Relaxed structures: I4/mmm In(101) on I4/mmm Bi2O2Se(112)

4 cells of In(101) on 1 of Bi2O2Se(112), with [1-3-1] along [1-10]; the film is strained by +0.9% and −4.3% in the plane and +3.1% along its normal. The learned potential PET-MAD placed the film on the substrate, for up to three pairs of terminations. DFT then relaxed up to 6 Å on each side of the interface, with the rest of the substrate held and the rest of the film rigid, and the same atoms of each slab alone.

The interface (18 Bi, 20 In, 18 O and 9 Se atoms), relaxed in r2SCAN+rVV10:
65
Lattice="5.4935 0 0 0 6.7008 0 0 0 48" pbc="T T F"
Bi 2.745 0.804 6.865
Se 5.486 2.231 7.225
O 1.435 5.794 7.202
O 4.054 5.794 7.202
Bi 2.744 4.15 7.837
Bi 5.492 6.309 8.788
Se 2.746 1.183 9.59
O 1.396 4.517 9.607
O 4.093 4.517 9.605
Bi 0.001 2.854 10.291
Bi 2.747 5.119 11.386
Se 0 0.055 12.122
O 1.373 3.405 12.122
O 4.12 3.405 12.122
Bi 2.747 1.692 12.858
Bi 0 3.993 13.892
O 1.373 2.279 14.627
O 4.12 2.279 14.627
Se 2.747 5.63 14.627
Bi 0 0.566 15.363
Bi 2.747 2.867 16.397
O 1.373 1.153 17.133
O 4.12 1.153 17.133
Se 0 4.504 17.133
Bi 2.747 6.141 17.868
Bi 0 1.741 18.902
O 1.373 0.027 19.638
O 4.12 0.027 19.638
Se 2.747 3.378 19.638
Bi 0 5.015 20.374
Bi 2.747 0.615 21.408
Se 0 2.252 22.144
O 1.373 5.602 22.144
O 4.12 5.602 22.144
Bi 2.748 3.888 22.871
Bi 0.003 6.202 23.888
Se 2.747 1.106 24.588
O 1.379 4.484 24.66
O 4.12 4.481 24.659
Bi 0.004 2.763 25.417
Bi 2.757 4.996 26.394
O 1.384 3.332 27.146
O 4.124 3.328 27.148
Se 5.487 0.08 27.217
Bi 2.753 1.598 27.71
In 0.038 3.931 28.945
In 0.06 0.613 30.111
In 2.774 5.635 30.201
In 2.943 2.543 30.587
In 4.704 5.78 32.831
In 1.955 0.736 32.932
In 4.802 2.452 33.033
In 1.928 4.212 32.981
In 3.824 0.829 35.734
In 1.077 2.504 35.734
In 3.824 4.179 35.734
In 1.077 5.855 35.734
In 0.17 0.858 38.447
In 2.917 2.534 38.447
In 0.17 4.209 38.447
In 2.917 5.884 38.447
In 2.042 0.858 41.199
In 4.789 2.533 41.199
In 2.042 4.208 41.199
In 4.789 5.884 41.199

The slab of I4/mmm Bi2O2Se(112) alone (18 Bi, 18 O and 9 Se atoms), relaxed in r2SCAN+rVV10:
45
Lattice="5.4935 0 0 0 6.7008 0 0 0 33.6" pbc="T T F"
Bi 2.745 0.804 6.539
Se 5.486 2.231 6.899
O 1.435 5.794 6.877
O 4.054 5.794 6.876
Bi 2.744 4.15 7.511
Bi 5.492 6.309 8.462
Se 2.746 1.183 9.264
O 1.396 4.517 9.281
O 4.093 4.517 9.279
Bi 0.001 2.854 9.965
Bi 2.747 5.119 11.06
Se 0 0.055 11.796
O 1.373 3.405 11.796
O 4.12 3.405 11.796
Bi 2.747 1.692 12.532
Bi 0 3.993 13.566
O 1.373 2.279 14.302
O 4.12 2.279 14.302
Se 2.747 5.63 14.302
Bi 0 0.566 15.037
Bi 2.747 2.867 16.071
O 1.373 1.153 16.807
O 4.12 1.153 16.807
Se 0 4.504 16.807
Bi 2.747 6.141 17.543
Bi 0 1.741 18.577
O 1.373 0.027 19.312
O 4.12 0.027 19.312
Se 2.747 3.378 19.312
Bi 0 5.015 20.048
Bi 2.747 0.615 21.082
Se 0 2.252 21.818
O 1.373 5.602 21.818
O 4.12 5.602 21.818
Bi 2.747 3.937 22.523
Bi 0.001 6.159 23.68
O 1.402 4.496 24.335
O 4.093 4.496 24.335
Se 2.747 1.105 24.368
Bi 5.493 2.712 25.155
Bi 2.747 4.864 26.092
Se 0.001 0.072 26.724
O 1.436 3.216 26.74
O 4.056 3.215 26.739
Bi 2.745 1.517 27.09

The strained slab of I4/mmm In(101) alone (20 In atoms), relaxed in r2SCAN+rVV10:
20
Lattice="5.4935 0 0 0 6.7008 0 0 0 24" pbc="T T F"
In 0.163 0.892 6.42
In 2.909 2.567 6.42
In 0.163 4.242 6.42
In 2.909 5.918 6.42
In 2.006 0.904 9.189
In 4.752 2.579 9.189
In 2.006 4.254 9.189
In 4.752 5.929 9.189
In 3.844 0.927 11.995
In 1.097 2.603 11.995
In 3.844 4.278 11.995
In 1.097 5.953 11.995
In 0.19 0.957 14.707
In 2.937 2.632 14.707
In 0.19 4.307 14.707
In 2.937 5.982 14.707
In 2.062 0.956 17.459
In 4.809 2.632 17.459
In 2.062 4.307 17.459
In 4.809 5.982 17.459
